Relaxed structures: Fm-3m ScAs(100) on P63mc ZnO(11-20)

2 cells of ScAs(100) on 1 of ZnO(11-20), with [010] along [0001]; the film is strained by +2.3% and −4.9% in the plane and +0.7% along its normal. The learned potential PET-MAD placed the film on the substrate, for up to three pairs of terminations. DFT then relaxed up to 6 Å on each side of the interface, with the rest of the substrate held and the rest of the film rigid, and the same atoms of each slab alone.

The interface (10 As, 28 O, 10 Sc and 28 Zn atoms), relaxed in r2SCAN+rVV10:
76
Lattice="5.2019 0 0 0 5.5981 0 0 0 48" pbc="T T F"
O 3.242 0.98 6.883
O 0.642 4.628 6.885
Zn 5.065 0.711 7.128
Zn 2.465 4.895 7.131
O 0.631 1.843 8.504
Zn 2.601 1.911 8.453
Zn 0 3.692 8.452
O 3.232 3.761 8.503
O 3.218 0.95 10.101
Zn 5.193 0.916 10.134
O 0.618 4.651 10.102
Zn 2.592 4.683 10.136
O 0.627 1.866 11.723
Zn 2.603 1.866 11.723
Zn 0.002 3.732 11.723
O 3.228 3.732 11.723
Zn 0.002 0.933 13.339
O 3.228 0.933 13.339
O 0.627 4.665 13.339
Zn 2.603 4.665 13.339
O 0.627 1.866 14.955
Zn 2.603 1.866 14.955
Zn 0.002 3.732 14.955
O 3.228 3.732 14.955
Zn 0.002 0.933 16.572
O 3.228 0.933 16.572
O 0.627 4.665 16.572
Zn 2.603 4.665 16.572
O 0.627 1.866 18.188
Zn 2.603 1.866 18.188
Zn 0.002 3.732 18.188
O 3.228 3.732 18.188
Zn 0.002 0.933 19.804
O 3.228 0.933 19.804
O 0.627 4.665 19.804
Zn 2.603 4.665 19.804
O 0.627 1.866 21.42
Zn 2.603 1.866 21.42
Zn 0.002 3.732 21.42
O 3.228 3.732 21.42
O 3.226 0.935 23.033
Zn 5.199 0.927 23.026
O 0.625 4.662 23.033
Zn 2.598 4.67 23.026
Zn 2.587 1.887 24.624
Zn 5.188 3.71 24.624
O 0.616 1.85 24.653
O 3.217 3.747 24.653
O 3.225 0.96 26.241
O 0.624 4.637 26.241
Zn 5.197 0.9 26.264
Zn 2.596 4.696 26.264
Zn 2.638 1.881 27.834
Zn 0.037 3.714 27.834
O 0.632 1.801 27.871
O 3.233 3.795 27.871
Sc 0.548 1.424 29.919
Sc 3.148 4.171 29.919
As 3.159 1.326 30.115
As 0.558 4.269 30.115
As 0.495 1.404 32.802
Sc 3.094 1.4 32.848
Sc 0.493 4.195 32.847
As 3.096 4.191 32.802
Sc 0.493 1.398 35.567
As 3.094 1.398 35.567
As 0.493 4.197 35.567
Sc 3.094 4.197 35.567
As 0.491 1.399 38.295
Sc 3.093 1.403 38.32
Sc 0.492 4.202 38.32
As 3.092 4.198 38.295
Sc 0.491 1.404 40.948
Sc 3.092 4.203 40.948
As 3.093 1.402 41.144
As 0.493 4.201 41.144

The strained slab of Fm-3m ScAs(100) alone (10 As and 10 Sc atoms), relaxed in r2SCAN+rVV10:
20
Lattice="5.2019 0 0 0 5.5981 0 0 0 25.6" pbc="T T F"
As 3.084 1.401 7.225
As 0.484 4.2 7.225
Sc 0.48 1.406 7.421
Sc 3.083 4.202 7.42
Sc 3.085 1.4 10.043
Sc 0.484 4.197 10.043
As 0.484 1.399 10.071
As 3.084 4.199 10.07
Sc 0.485 1.398 12.797
As 3.086 1.398 12.797
As 0.485 4.197 12.797
Sc 3.086 4.197 12.797
As 0.484 1.399 15.526
As 3.084 4.198 15.526
Sc 3.085 1.403 15.55
Sc 0.484 4.202 15.55
Sc 0.483 1.404 18.178
Sc 3.084 4.203 18.178
As 3.085 1.402 18.375
As 0.485 4.201 18.375
